Relaxed structures from a DFT study of the reaction O-H* + AlMe2Cl → O-AlMeCl* + CH4 (first ligand exchange) on hydroxylated monoclinic ZrO2(-111), with 4.5 bridging OH per nm²

They can include metastable forms and reference structures, such as a clean host or a free molecule. Learned potentials proposed many of the starting structures, and made any amorphous part.

A slab (AlC2ClH18O78Zr36), relaxed in r2SCAN+rVV10 with the first 45 atoms held:
136
Lattice="11.9703 0 0 -4.9808 11.1149 0 0 0 27.5" pbc="T T F"
H 0.136 2.003 6.001
H 6.455 5.707 6.001
H 0.808 9.414 6
H 7.439 2.711 6.131
H 1.79 6.416 6.131
H -3.862 10.115 6.135
O -0.314 2.757 6.399
O 6.005 6.461 6.4
O 0.357 10.167 6.4
O 7.946 3.331 6.665
O 2.297 7.037 6.664
O -3.355 10.739 6.665
O 10.665 0.424 7.316
O 5.014 4.129 7.315
O -0.636 7.834 7.316
O 4.149 0.677 7.63
O 8.146 0.699 7.563
Zr 9.684 2.355 7.648
O -1.501 4.382 7.631
O 2.496 4.404 7.561
Zr 4.033 6.059 7.648
O -3.155 8.109 7.562
O 4.819 8.087 7.63
Zr -1.617 9.764 7.647
Zr 3.741 2.632 8.046
Zr -1.91 6.337 8.046
Zr 4.411 10.042 8.046
Zr 6.226 0.108 8.101
Zr 0.575 3.813 8.1
Zr 6.894 7.518 8.101
O 1.751 2.014 8.175
O 8.07 5.719 8.178
O 2.42 9.424 8.178
Zr 0.501 0.4 8.405
Zr 6.821 4.106 8.405
Zr 1.17 7.811 8.405
O 5.89 2.14 8.743
O 0.24 5.845 8.743
O 6.559 9.55 8.743
O -0.659 2.231 9.026
O 5.661 5.936 9.027
O 0.01 9.641 9.027
O 8.57 3.07 9.241
O 2.919 6.775 9.241
O -2.731 10.48 9.241
O 3.798 3.025 9.975
O -1.851 6.721 9.987
O 4.472 10.433 9.996
O 6.692 0.19 10.317
O 1.027 3.905 10.306
O 7.351 7.598 10.325
O 0.236 0.315 10.542
O 6.567 4.021 10.546
O 0.916 7.733 10.546
Zr 5.56 2.026 10.832
Zr -0.088 5.742 10.842
Zr 6.217 9.448 10.876
O 4.246 0.463 10.995
O -1.408 4.173 11.01
O 4.912 7.874 11.008
Zr -0.277 2.334 11.147
Zr 6.041 6.041 11.177
Zr 0.392 9.757 11.169
Zr 8.625 3.558 11.27
Zr 2.971 7.268 11.261
Zr -2.681 10.968 11.253
O 4.092 5.435 11.424
O -1.553 9.136 11.419
O 9.753 1.735 11.455
Zr 8.454 0.144 11.605
Zr 2.768 3.871 11.565
Zr -2.877 7.57 11.579
O 1.772 1.883 11.859
O 8.112 5.568 11.898
O 2.451 9.298 11.904
O 7.3 1.987 12.088
O 1.651 5.707 12.102
O -3.989 9.402 12.094
O 4.502 2.865 12.407
O -1.109 6.592 12.44
O 5.207 10.289 12.491
O -0.21 2.889 13.17
O 6.104 6.562 13.189
O 0.459 10.267 13.196
O 3.342 7.371 13.392
O -2.303 11.074 13.376
O 9.003 3.64 13.473
O 8.156 0.101 13.729
O 2.442 3.762 13.672
O -3.207 7.458 13.687
Zr 1.549 1.768 14.012
Zr 7.845 5.484 14.038
Zr 2.189 9.208 14.041
O 0.236 0.192 14.124
O 6.528 3.912 14.094
Zr 7.65 2.102 14.262
Zr 4.551 3.278 14.337
Zr 2.146 5.809 14.321
O 0.943 7.602 14.268
Zr -3.561 9.501 14.296
Zr -1.061 6.999 14.371
Zr 5.283 10.687 14.514
Zr -1.196 3.653 14.735
O 5.776 1.515 14.777
O 0.195 5.217 14.798
O 4.184 5.237 14.772
Zr 4.977 7.268 14.773
O -1.466 8.945 14.758
O 6.491 8.898 14.782
Zr -0.694 10.963 14.778
O 9.678 1.642 15.15
O 3.318 1.757 15.098
O -2.316 5.473 15.122
O 3.988 9.17 15.111
O 0.434 2.552 15.671
O 1.05 10.009 15.748
O 6.695 6.25 15.755
O 3.016 6.851 16.025
O -2.708 10.536 15.985
O 7.968 2.992 16.208
H 0.158 1.876 16.317
H 7.201 6.775 16.384
H 1.545 10.518 16.403
H 1.747 0.042 16.504
H 2.571 7.592 16.452
H 7.31 3.491 16.695
Al 9.3 1.86 16.958
Cl 6.14 11.112 17.083
H -1.279 4.227 17.196
H 3.209 10.703 17.456
C 10.417 3.313 17.746
C 8.127 0.586 17.908
H 7.076 0.898 17.947
H -0.638 2.97 18.231
H 9.76 3.711 18.533
H 8.453 0.433 18.942

A slab (AlC2ClH18O78Zr36), relaxed in r2SCAN+rVV10 with the first 45 atoms held:
136
Lattice="11.9703 0 0 -4.9808 11.1149 0 0 0 27.5" pbc="T T F"
H 0.136 2.003 6.001
H 6.455 5.707 6.001
H 0.808 9.414 6
H 7.439 2.711 6.131
H 1.79 6.416 6.131
H -3.862 10.115 6.135
O -0.314 2.757 6.399
O 6.005 6.461 6.4
O 0.357 10.167 6.4
O 7.946 3.331 6.665
O 2.297 7.037 6.664
O -3.355 10.739 6.665
O 10.665 0.424 7.316
O 5.014 4.129 7.315
O -0.636 7.834 7.316
O 4.149 0.677 7.63
O 8.146 0.699 7.563
Zr 9.684 2.355 7.648
O -1.501 4.382 7.631
O 2.496 4.404 7.561
Zr 4.033 6.059 7.648
O -3.155 8.109 7.562
O 4.819 8.087 7.63
Zr -1.617 9.764 7.647
Zr 3.741 2.632 8.046
Zr -1.91 6.337 8.046
Zr 4.411 10.042 8.046
Zr 6.226 0.108 8.101
Zr 0.575 3.813 8.1
Zr 6.894 7.518 8.101
O 1.751 2.014 8.175
O 8.07 5.719 8.178
O 2.42 9.424 8.178
Zr 0.501 0.4 8.405
Zr 6.821 4.106 8.405
Zr 1.17 7.811 8.405
O 5.89 2.14 8.743
O 0.24 5.845 8.743
O 6.559 9.55 8.743
O -0.659 2.231 9.026
O 5.661 5.936 9.027
O 0.01 9.641 9.027
O 8.57 3.07 9.241
O 2.919 6.775 9.241
O -2.731 10.48 9.241
O 3.798 3.025 9.975
O -1.851 6.721 9.987
O 4.472 10.434 9.996
O 6.692 0.19 10.317
O 1.027 3.905 10.306
O 7.351 7.598 10.325
O 0.236 0.315 10.542
O 6.567 4.021 10.546
O 0.917 7.733 10.547
Zr 5.56 2.026 10.832
Zr -0.089 5.742 10.843
Zr 6.216 9.449 10.877
O 4.246 0.463 10.995
O -1.408 4.173 11.011
O 4.912 7.874 11.007
Zr -0.277 2.334 11.147
Zr 6.041 6.042 11.178
Zr 0.392 9.758 11.17
Zr 8.625 3.559 11.269
Zr 2.971 7.269 11.262
Zr -2.681 10.968 11.253
O 4.092 5.435 11.424
O -1.553 9.136 11.419
O 9.754 1.736 11.455
Zr 8.454 0.144 11.605
Zr 2.768 3.871 11.564
Zr -2.878 7.57 11.579
O 1.772 1.883 11.859
O 8.113 5.567 11.897
O 2.451 9.298 11.904
O 7.301 1.987 12.088
O 1.651 5.707 12.103
O -3.988 9.402 12.094
O 4.502 2.864 12.406
O -1.108 6.592 12.44
O 5.207 10.289 12.49
O -0.211 2.888 13.171
O 6.105 6.563 13.189
O 0.459 10.266 13.197
O 3.343 7.372 13.393
O -2.303 11.075 13.376
O 9.003 3.64 13.474
O 8.156 0.101 13.729
O 2.442 3.761 13.672
O -3.207 7.458 13.687
Zr 1.55 1.768 14.012
Zr 7.845 5.484 14.038
Zr 2.189 9.208 14.041
O 0.236 0.192 14.123
O 6.527 3.912 14.091
Zr 7.65 2.102 14.26
Zr 4.551 3.279 14.336
Zr 2.146 5.81 14.321
O 0.943 7.602 14.269
Zr -3.561 9.502 14.297
Zr -1.061 7 14.372
Zr 5.283 10.687 14.516
Zr -1.195 3.653 14.736
O 5.775 1.514 14.776
O 0.195 5.217 14.798
O 4.183 5.238 14.77
Zr 4.978 7.269 14.775
O -1.466 8.946 14.759
O 6.49 8.898 14.783
Zr -0.694 10.964 14.779
O 3.318 1.758 15.099
O -2.317 5.474 15.122
O 3.988 9.172 15.112
O 9.676 1.644 15.151
O 0.434 2.551 15.671
O 1.051 10.01 15.749
O 6.692 6.244 15.753
O 3.019 6.853 16.025
O -2.709 10.539 15.984
O 7.964 2.994 16.207
H 0.157 1.875 16.316
H 7.197 6.754 16.394
H 1.547 10.519 16.404
H 1.747 0.045 16.504
H 2.575 7.593 16.454
H 7.299 3.485 16.694
Al 9.297 1.868 16.958
Cl 11.122 0.003 17.083
H -1.287 4.237 17.193
H 3.206 10.713 17.451
C 10.416 3.319 17.739
C 8.128 0.593 17.912
H 7.078 0.904 17.959
H -0.635 2.979 18.22
H 9.761 3.711 18.53
H 8.461 0.43 18.942

A slab (AlC2ClH18O78Zr36), relaxed in r2SCAN+rVV10 with the first 45 atoms held:
136
Lattice="11.9703 0 0 -4.9808 11.1149 0 0 0 27.5" pbc="T T F"
H 0.136 2.003 6.001
H 6.455 5.707 6.001
H 0.808 9.414 6
H 7.439 2.711 6.131
H 1.79 6.416 6.131
H -3.862 10.115 6.135
O -0.314 2.757 6.399
O 6.005 6.461 6.4
O 0.357 10.167 6.4
O 7.946 3.331 6.665
O 2.297 7.037 6.664
O -3.355 10.739 6.665
O 10.665 0.424 7.316
O 5.014 4.129 7.315
O -0.636 7.834 7.316
O 4.149 0.677 7.63
O 8.146 0.699 7.563
Zr 9.684 2.355 7.648
O -1.501 4.382 7.631
O 2.496 4.404 7.561
Zr 4.033 6.059 7.648
O -3.155 8.109 7.562
O 4.819 8.087 7.63
Zr -1.617 9.764 7.647
Zr 3.741 2.632 8.046
Zr -1.91 6.337 8.046
Zr 4.411 10.042 8.046
Zr 6.226 0.108 8.101
Zr 0.575 3.813 8.1
Zr 6.894 7.518 8.101
O 1.751 2.014 8.175
O 8.07 5.719 8.178
O 2.42 9.424 8.178
Zr 0.501 0.4 8.405
Zr 6.821 4.106 8.405
Zr 1.17 7.811 8.405
O 5.89 2.14 8.743
O 0.24 5.845 8.743
O 6.559 9.55 8.743
O -0.659 2.231 9.026
O 5.661 5.936 9.027
O 0.01 9.641 9.027
O 8.57 3.07 9.241
O 2.919 6.775 9.241
O -2.731 10.48 9.241
O 3.789 2.998 9.992
O -1.848 6.721 9.991
O 4.466 10.419 9.983
O 6.676 0.199 10.312
O 1.034 3.894 10.328
O 7.356 7.601 10.311
O 0.249 0.316 10.544
O 6.56 4.018 10.543
O 0.907 7.723 10.544
Zr 5.557 2.033 10.845
Zr 6.229 9.437 10.838
Zr -0.094 5.74 10.864
O 4.242 0.462 11.042
O -1.4 4.172 11.027
O 4.919 7.875 11.026
Zr -0.28 2.337 11.173
Zr 6.037 6.04 11.167
Zr 0.396 9.744 11.159
Zr 8.619 3.558 11.258
Zr 2.969 7.256 11.254
Zr -2.68 10.96 11.279
O 9.738 1.734 11.398
O 4.084 5.425 11.403
O -1.555 9.14 11.442
Zr 8.427 0.168 11.573
Zr 2.772 3.859 11.596
Zr -2.865 7.558 11.58
O 1.775 1.854 11.915
O 8.103 5.581 11.878
O 2.461 9.284 11.855
O 7.3 1.997 12.107
O 1.651 5.7 12.111
O -4.006 9.394 12.103
O 4.545 2.897 12.445
O 5.237 10.349 12.421
O -1.107 6.605 12.47
O -0.242 2.788 13.208
O 6.079 6.479 13.185
O 0.474 10.251 13.181
O 8.981 3.652 13.388
O 3.343 7.364 13.387
O -2.366 11.043 13.483
O 8.102 0.043 13.665
O 2.427 3.753 13.695
O -3.19 7.455 13.687
Zr 7.829 5.471 14.019
Zr 2.229 9.178 14.007
Zr 1.499 1.766 14.064
O 0.91 7.602 14.209
Zr 7.787 2.086 14.322
O 6.587 3.877 14.299
Zr 2.082 5.791 14.322
Zr -3.584 9.426 14.306
Zr 4.585 3.269 14.386
Zr -1.067 7.015 14.437
Zr 5.25 10.662 14.37
O 0.291 0.131 14.49
O 6.396 8.841 14.653
O 5.847 1.496 14.826
O 9.829 1.519 14.778
Zr -1.357 3.559 14.792
O 0.16 5.225 14.832
O 4.173 5.214 14.802
Zr 4.956 7.239 14.771
Zr -0.565 11.005 14.755
O -1.546 9.056 14.899
O 3.316 1.745 15.084
O -2.338 5.469 15.087
O 3.976 9.186 15.141
O 6.734 6.32 15.749
O 1.141 9.946 15.684
O 0.37 2.617 15.765
O 8.679 3.149 16.028
O 2.955 6.848 16.009
H 7.289 6.979 16.188
H 0.873 3.143 16.393
H 8.227 3.896 16.436
H 2.496 7.587 16.425
O -3.594 9.045 16.492
H 1.527 10.348 16.466
H -0.1 7.836 16.74
H 7.521 9.225 16.895
H -1.406 6.611 16.977
C -0.931 7.515 17.383
Cl -1.191 10.981 17.414
Al -2.215 8.983 17.699
H -0.467 7.175 18.314
C -3.087 9.073 19.451
H -3.8 9.9 19.533
H -3.632 8.153 19.689
H -2.358 9.216 20.255

A slab (AlC2ClH18O78Zr36), relaxed in r2SCAN+rVV10 with the first 45 atoms held:
136
Lattice="11.9703 0 0 -4.9808 11.1149 0 0 0 27.5" pbc="T T F"
H 0.136 2.003 6.001
H 6.455 5.707 6.001
H 0.808 9.414 6
H 7.439 2.71 6.131
H 1.79 6.416 6.131
H -3.862 10.115 6.135
O -0.314 2.757 6.399
O 6.005 6.461 6.4
O 0.357 10.167 6.4
O 7.946 3.331 6.665
O 2.297 7.037 6.664
O -3.355 10.739 6.665
O 10.665 0.424 7.316
O 5.014 4.129 7.315
O -0.636 7.834 7.316
O 4.15 0.677 7.63
O 8.146 0.699 7.563
Zr 9.684 2.355 7.648
O -1.501 4.382 7.631
O 2.496 4.404 7.561
Zr 4.033 6.059 7.648
O -3.154 8.109 7.562
O 4.819 8.087 7.63
Zr -1.617 9.764 7.648
Zr 3.741 2.632 8.046
Zr -1.91 6.337 8.046
Zr 4.411 10.042 8.046
Zr 6.226 0.108 8.101
Zr 0.575 3.813 8.1
Zr 6.894 7.518 8.101
O 1.75 2.014 8.175
O 8.07 5.719 8.178
O 2.42 9.424 8.178
Zr 0.501 0.4 8.405
Zr 6.821 4.106 8.405
Zr 1.17 7.811 8.405
O 5.89 2.14 8.743
O 0.24 5.845 8.743
O 6.559 9.55 8.743
O -0.659 2.231 9.026
O 5.661 5.936 9.027
O 0.01 9.641 9.027
O 8.57 3.07 9.241
O 2.919 6.775 9.241
O -2.731 10.48 9.24
O 3.788 2.994 9.993
O -1.847 6.717 9.991
O 4.468 10.419 9.983
O 6.675 0.199 10.314
O 1.033 3.893 10.327
O 7.357 7.606 10.317
O 0.25 0.315 10.543
O 6.558 4.016 10.543
O 0.907 7.721 10.546
Zr 5.558 2.033 10.846
Zr 6.224 9.441 10.84
Zr -0.093 5.738 10.864
O 4.245 0.461 11.046
O -1.401 4.172 11.027
O 4.921 7.875 11.03
Zr -0.282 2.336 11.174
Zr 6.038 6.038 11.169
Zr 0.398 9.742 11.166
Zr 8.618 3.559 11.258
Zr 2.969 7.253 11.254
Zr -2.675 10.965 11.273
O 9.736 1.737 11.397
O 4.083 5.421 11.398
O -1.558 9.14 11.438
Zr 8.426 0.169 11.575
Zr 2.77 3.856 11.595
Zr -2.863 7.553 11.578
O 2.47 9.282 11.85
O 1.772 1.855 11.914
O 8.101 5.578 11.877
O 7.299 1.997 12.109
O 1.65 5.696 12.112
O -3.997 9.405 12.108
O 4.538 2.888 12.448
O 5.236 10.361 12.418
O -1.109 6.6 12.469
O -0.244 2.791 13.209
O 6.07 6.453 13.187
O 0.473 10.214 13.184
O 8.977 3.658 13.392
O 3.34 7.359 13.385
O -2.358 11.063 13.488
O 8.1 0.041 13.667
O 2.423 3.745 13.696
O -3.206 7.445 13.677
Zr 7.823 5.472 14.026
Zr 2.226 9.172 14.001
Zr 1.497 1.773 14.067
O 0.907 7.595 14.213
Zr 7.782 2.085 14.322
O 6.58 3.869 14.302
Zr 2.079 5.79 14.324
Zr -3.603 9.432 14.266
Zr 4.579 3.268 14.388
Zr -1.076 7.013 14.436
Zr 5.249 10.659 14.373
O 0.288 0.136 14.469
O 6.4 8.828 14.566
O 5.835 1.49 14.823
O 9.826 1.522 14.775
Zr -1.363 3.559 14.794
O 0.16 5.216 14.841
O 4.162 5.21 14.799
Zr 4.957 7.24 14.771
Zr -0.578 11.004 14.772
O -1.589 9.032 14.884
O 3.3 1.759 15.145
O -2.342 5.476 15.103
O 3.985 9.182 15.138
O 6.711 6.31 15.747
O 1.154 9.941 15.68
O 0.366 2.618 15.774
O 8.669 3.147 16.029
O 2.96 6.85 16.008
H 0.864 3.219 16.336
H 7.226 6.929 16.284
H 8.217 3.894 16.439
H 2.508 7.59 16.429
H 1.556 10.374 16.436
H 0.063 7.898 16.649
O -1.133 10.835 16.899
H -1.416 6.933 17.03
Cl -3.826 9.134 16.977
H 3.506 0.562 17.218
C -0.718 7.703 17.394
Al -1.697 9.367 17.812
H -0.218 7.244 18.251
C -1.959 9.899 19.674
H -2.583 10.792 19.776
H -1.009 10.113 20.175
H -2.447 9.111 20.256

A slab (AlCClH14O78Zr36), relaxed in r2SCAN+rVV10 with the first 45 atoms held:
131
Lattice="11.9703 0 0 -4.9808 11.1149 0 0 0 27.5" pbc="T T F"
H 0.136 2.003 6.001
H 6.455 5.707 6.001
H 0.808 9.414 6
H 7.439 2.711 6.131
H 1.79 6.416 6.131
H -3.862 10.115 6.135
O -0.314 2.757 6.399
O 6.005 6.461 6.4
O 0.357 10.167 6.4
O 7.946 3.331 6.665
O 2.297 7.037 6.664
O -3.355 10.739 6.665
O 10.665 0.424 7.316
O 5.014 4.129 7.315
O -0.636 7.834 7.316
O 4.149 0.677 7.63
O 8.146 0.699 7.563
Zr 9.684 2.355 7.648
O -1.501 4.382 7.631
O 2.496 4.404 7.561
Zr 4.033 6.059 7.648
O -3.155 8.109 7.562
O 4.819 8.087 7.63
Zr -1.617 9.764 7.647
Zr 3.741 2.632 8.046
Zr -1.91 6.337 8.046
Zr 4.411 10.042 8.046
Zr 6.226 0.108 8.101
Zr 0.575 3.813 8.1
Zr 6.894 7.518 8.101
O 1.751 2.014 8.175
O 8.07 5.719 8.178
O 2.42 9.424 8.178
Zr 0.501 0.4 8.405
Zr 6.821 4.106 8.405
Zr 1.17 7.811 8.405
O 5.89 2.14 8.743
O 0.24 5.845 8.743
O 6.559 9.55 8.743
O -0.659 2.231 9.026
O 5.661 5.936 9.027
O 0.01 9.641 9.027
O 8.57 3.07 9.241
O 2.919 6.775 9.241
O -2.731 10.48 9.241
O 3.786 3.015 9.976
O -1.864 6.688 9.998
O 4.472 10.426 9.987
O 6.676 0.175 10.303
O 1.02 3.905 10.311
O 7.361 7.585 10.332
O 0.242 0.311 10.542
O 6.57 4.03 10.54
O 0.914 7.727 10.545
Zr 5.557 2.029 10.836
Zr -0.095 5.736 10.846
Zr 6.235 9.436 10.849
O 4.249 0.466 11.045
O 4.924 7.878 11.022
O -1.404 4.163 11.083
Zr -0.272 2.332 11.156
Zr 6.042 6.034 11.177
Zr 0.389 9.742 11.169
Zr 8.612 3.525 11.295
Zr 2.971 7.274 11.257
Zr -2.681 10.957 11.254
O 9.758 1.723 11.441
O 4.083 5.455 11.398
O -1.574 9.126 11.392
Zr 8.421 0.164 11.575
Zr 2.774 3.884 11.566
Zr -2.875 7.558 11.604
O 1.784 1.876 11.866
O 8.108 5.527 11.947
O 2.46 9.298 11.893
O 7.291 1.984 12.042
O 1.648 5.712 12.111
O -3.997 9.398 12.115
O 4.555 2.983 12.392
O -1.084 6.621 12.45
O 5.225 10.305 12.438
O -0.216 2.803 13.204
O 6.093 6.5 13.203
O 0.417 10.129 13.191
O 3.33 7.369 13.395
O -2.311 11.061 13.39
O 8.928 3.552 13.572
O 8.161 0.08 13.683
O 2.441 3.751 13.665
O -3.217 7.444 13.699
Zr 1.552 1.759 14.016
Zr 2.172 9.204 14.038
Zr 7.824 5.452 14.079
O 0.263 0.169 14.251
Zr 4.541 3.251 14.346
Zr 2.155 5.808 14.323
Zr -3.547 9.478 14.332
O 5.641 1.416 14.432
Zr 7.598 1.994 14.433
Zr -1.057 6.981 14.391
O 0.955 7.593 14.371
Zr 5.286 10.651 14.378
O 6.563 3.854 14.523
Zr -1.194 3.63 14.763
O 0.205 5.197 14.815
O 4.17 5.23 14.775
Zr 4.968 7.264 14.786
O -1.476 8.916 14.8
O 6.475 8.903 14.775
Zr -0.705 10.946 14.779
O 9.897 1.556 15.124
O -2.311 5.448 15.077
O 3.993 9.184 15.098
O 3.289 1.784 15.161
O 0.499 2.568 15.711
O 1.107 10.136 15.739
O 6.688 6.331 15.771
O 3.065 6.854 16.044
O -2.67 10.547 16.017
H 1.62 10.841 16.175
H 1.86 0.179 16.426
O 7.631 1.6 16.375
H 0.956 3.006 16.433
H 6.501 5.63 16.405
H 2.622 7.607 16.453
Al 9.3 1.495 16.833
Cl 10.025 3.512 17.439
H 4.677 10.145 17.509
C 10.051 0 17.831
H 6.162 11.075 17.751
H 9.824 0.082 18.899

A slab (AlCClH14O78Zr36), relaxed in r2SCAN+rVV10 with the first 45 atoms held:
131
Lattice="11.9703 0 0 -4.9808 11.1149 0 0 0 27.5" pbc="T T F"
H 0.136 2.003 6.001
H 6.455 5.707 6.001
H 0.808 9.414 6
H 7.439 2.711 6.131
H 1.79 6.416 6.131
H -3.862 10.115 6.135
O -0.314 2.757 6.399
O 6.005 6.461 6.4
O 0.357 10.167 6.4
O 7.946 3.331 6.665
O 2.297 7.037 6.664
O -3.355 10.739 6.665
O 10.665 0.424 7.316
O 5.014 4.129 7.315
O -0.636 7.834 7.316
O 4.149 0.677 7.63
O 8.146 0.699 7.563
Zr 9.684 2.355 7.648
O -1.501 4.382 7.631
O 2.496 4.404 7.561
Zr 4.033 6.059 7.648
O -3.155 8.109 7.562
O 4.819 8.087 7.63
Zr -1.617 9.764 7.647
Zr 3.741 2.632 8.046
Zr -1.91 6.337 8.046
Zr 4.411 10.042 8.046
Zr 6.226 0.108 8.101
Zr 0.575 3.813 8.1
Zr 6.894 7.518 8.101
O 1.751 2.014 8.175
O 8.07 5.719 8.178
O 2.42 9.424 8.178
Zr 0.501 0.4 8.405
Zr 6.821 4.106 8.405
Zr 1.17 7.811 8.405
O 5.89 2.14 8.743
O 0.24 5.845 8.743
O 6.559 9.55 8.743
O -0.659 2.231 9.026
O 5.661 5.936 9.027
O 0.01 9.641 9.027
O 8.57 3.07 9.241
O 2.919 6.775 9.241
O -2.731 10.48 9.241
O 3.785 3.015 9.976
O -1.864 6.688 9.998
O 4.472 10.427 9.987
O 6.676 0.175 10.303
O 1.02 3.905 10.311
O 7.361 7.585 10.333
O 0.242 0.312 10.543
O 6.57 4.03 10.54
O 0.914 7.727 10.544
Zr 5.557 2.029 10.836
Zr -0.095 5.737 10.846
Zr 6.235 9.436 10.848
O 4.249 0.466 11.046
O 4.924 7.878 11.022
O -1.404 4.163 11.084
Zr -0.272 2.333 11.157
Zr 6.042 6.034 11.177
Zr 0.389 9.742 11.169
Zr 8.612 3.525 11.295
Zr 2.971 7.275 11.257
Zr -2.681 10.957 11.255
O 9.758 1.723 11.441
O 4.083 5.455 11.397
O -1.574 9.126 11.392
Zr 8.421 0.164 11.575
Zr 2.774 3.884 11.567
Zr -2.875 7.558 11.604
O 1.784 1.876 11.867
O 8.109 5.527 11.947
O 2.46 9.298 11.892
O 7.291 1.984 12.042
O 1.648 5.712 12.112
O -3.997 9.399 12.115
O 4.555 2.984 12.393
O -1.084 6.622 12.45
O 5.226 10.306 12.438
O -0.217 2.802 13.205
O 6.093 6.499 13.203
O 0.417 10.128 13.191
O 3.33 7.369 13.395
O -2.311 11.062 13.39
O 8.927 3.551 13.573
O 8.162 0.08 13.682
O 2.441 3.75 13.665
O -3.218 7.444 13.699
Zr 1.552 1.759 14.017
Zr 2.171 9.204 14.038
Zr 7.823 5.452 14.079
O 0.263 0.169 14.251
Zr 4.541 3.252 14.347
Zr 2.155 5.809 14.323
Zr -3.547 9.479 14.331
O 5.641 1.416 14.431
Zr 7.597 1.992 14.433
Zr -1.057 6.981 14.391
O 0.955 7.593 14.371
Zr 5.286 10.652 14.378
O 6.563 3.853 14.527
Zr -1.195 3.63 14.763
O 0.205 5.197 14.815
O 4.169 5.23 14.774
Zr 4.968 7.264 14.786
O -1.476 8.917 14.799
O 6.474 8.903 14.773
Zr -0.705 10.947 14.779
O 9.898 1.556 15.124
O -2.311 5.449 15.075
O 3.993 9.185 15.097
O 3.289 1.784 15.162
O 0.498 2.569 15.713
O 1.107 10.137 15.739
O 6.687 6.331 15.771
O 3.067 6.855 16.044
O -2.668 10.548 16.017
H 1.621 10.843 16.174
H 1.862 0.178 16.429
O 7.632 1.589 16.374
H 0.957 3.01 16.431
H 6.499 5.631 16.406
H 2.626 7.609 16.454
Al 9.301 1.494 16.833
Cl 10.014 3.517 17.435
H 4.831 10.146 17.435
C 10.067 0.015 17.842
H 11.159 0.083 17.889
H 9.71 0.013 18.876

A slab (AlCClH14O78Zr36), relaxed in r2SCAN+rVV10 with the first 45 atoms held:
131
Lattice="11.9703 0 0 -4.9808 11.1149 0 0 0 27.5" pbc="T T F"
H 0.136 2.003 6.001
H 6.455 5.707 6.001
H 0.808 9.414 6
H 7.439 2.711 6.131
H 1.79 6.416 6.131
H -3.862 10.115 6.135
O -0.314 2.757 6.399
O 6.005 6.461 6.4
O 0.357 10.167 6.4
O 7.946 3.331 6.665
O 2.297 7.037 6.664
O -3.355 10.739 6.665
O 10.665 0.424 7.316
O 5.014 4.129 7.315
O -0.636 7.834 7.316
O 4.149 0.677 7.63
O 8.146 0.699 7.563
Zr 9.684 2.355 7.648
O -1.501 4.382 7.631
O 2.496 4.404 7.561
Zr 4.033 6.059 7.648
O -3.155 8.109 7.562
O 4.819 8.087 7.63
Zr -1.617 9.764 7.647
Zr 3.741 2.632 8.046
Zr -1.91 6.337 8.046
Zr 4.411 10.042 8.046
Zr 6.226 0.108 8.101
Zr 0.575 3.813 8.1
Zr 6.894 7.518 8.101
O 1.751 2.014 8.175
O 8.07 5.719 8.178
O 2.42 9.424 8.178
Zr 0.501 0.4 8.405
Zr 6.821 4.106 8.405
Zr 1.17 7.811 8.405
O 5.89 2.14 8.743
O 0.24 5.845 8.743
O 6.559 9.55 8.743
O -0.659 2.231 9.026
O 5.661 5.936 9.027
O 0.01 9.641 9.027
O 8.57 3.07 9.241
O 2.919 6.775 9.241
O -2.731 10.48 9.241
O 3.79 2.996 9.998
O -1.848 6.728 9.993
O 4.457 10.423 9.978
O 6.674 0.198 10.304
O 1.038 3.887 10.334
O 7.351 7.586 10.307
O 0.249 0.323 10.541
O 6.566 4.024 10.548
O 0.912 7.721 10.541
Zr 5.553 2.03 10.846
Zr 6.233 9.435 10.837
Zr -0.097 5.74 10.865
O -1.401 4.175 11.024
O 4.919 7.875 11.04
O 4.242 0.461 11.055
Zr 0.4 9.739 11.131
Zr -0.279 2.333 11.171
Zr 6.044 6.043 11.17
Zr 8.619 3.566 11.257
Zr 2.973 7.249 11.255
Zr -2.69 10.943 11.292
O 9.732 1.745 11.395
O 4.083 5.419 11.401
O -1.537 9.141 11.449
Zr 8.425 0.175 11.566
Zr 2.773 3.854 11.603
Zr -2.864 7.574 11.597
O 1.785 1.839 11.931
O 8.112 5.597 11.899
O 2.456 9.281 11.867
O 7.294 1.998 12.107
O 1.656 5.695 12.117
O -4.007 9.391 12.051
O 5.225 10.383 12.399
O 4.554 2.893 12.462
O -1.091 6.607 12.469
O -0.228 2.793 13.197
O 6.069 6.45 13.19
O 0.485 10.274 13.155
O 8.973 3.646 13.384
O 3.338 7.36 13.393
O -2.383 11.003 13.526
O 8.093 0.046 13.671
O 2.437 3.736 13.709
O -3.129 7.5 13.716
Zr 7.819 5.496 14.034
Zr 2.225 9.169 14.014
Zr 1.503 1.76 14.07
O 0.921 7.601 14.25
Zr 7.805 2.105 14.32
O 6.595 3.892 14.346
Zr 2.095 5.78 14.332
Zr 4.589 3.279 14.399
Zr -1.041 6.954 14.449
Zr -3.693 9.423 14.434
Zr 5.213 10.663 14.351
O 0.246 0.16 14.525
O 6.321 8.835 14.48
Zr -0.512 11.05 14.676
O 5.862 1.509 14.836
O 9.822 1.524 14.782
Zr -1.354 3.558 14.777
O 0.155 5.197 14.756
O 4.176 5.216 14.799
Zr 4.946 7.244 14.782
O 3.336 1.723 15.113
O -2.337 5.445 15.059
O -1.394 9.09 15.059
O 3.951 9.195 15.16
O 6.752 6.413 15.742
O 1.134 10.01 15.71
O 0.365 2.629 15.769
O 8.701 3.147 16.039
O 2.963 6.838 16.014
H 7.275 7.099 16.192
H 1.653 10.541 16.322
H 0.15 1.911 16.375
H 2.486 7.555 16.447
O -3.595 9.055 16.381
H 8.267 3.903 16.451
Al -1.91 9.085 16.796
H 3.83 0.503 17.208
Cl -1.016 7.17 17.359
C -1.218 10.66 17.743
H -0.241 10.468 18.19
H -1.914 10.882 18.56
